Relaxed structures from a DFT study of gaseous TeHBr; name: bromohydridotellurium

They can include metastable forms and fragments. An ion may have rearranged or come apart. Learned potentials proposed many of the starting structures.

The neutral form of TeHBr (1 Br, 1 H and 1 Te atoms, singlet), relaxed in ωB97X-D3(BJ):
3
pbc="F F F"
Te -0.565 0.587 -0.508
H -0.908 0.217 1.065
Br 1.474 -0.804 -0.557

The cation of TeHBr (1 Br, 1 H and 1 Te atoms, charge +1, doublet), relaxed in ωB97X-D3(BJ):
3
pbc="F F F"
Te -0.562 0.581 -0.455
H -0.836 0.164 1.128
Br 1.398 -0.745 -0.673

The anion of TeHBr (1 Br, 1 H and 1 Te atoms, charge -1, doublet), relaxed in ωB97X-D3(BJ):
3
pbc="F F F"
Te -0.831 0.762 -0.4
H -0.867 0.107 1.113
Br 1.698 -0.869 -0.713
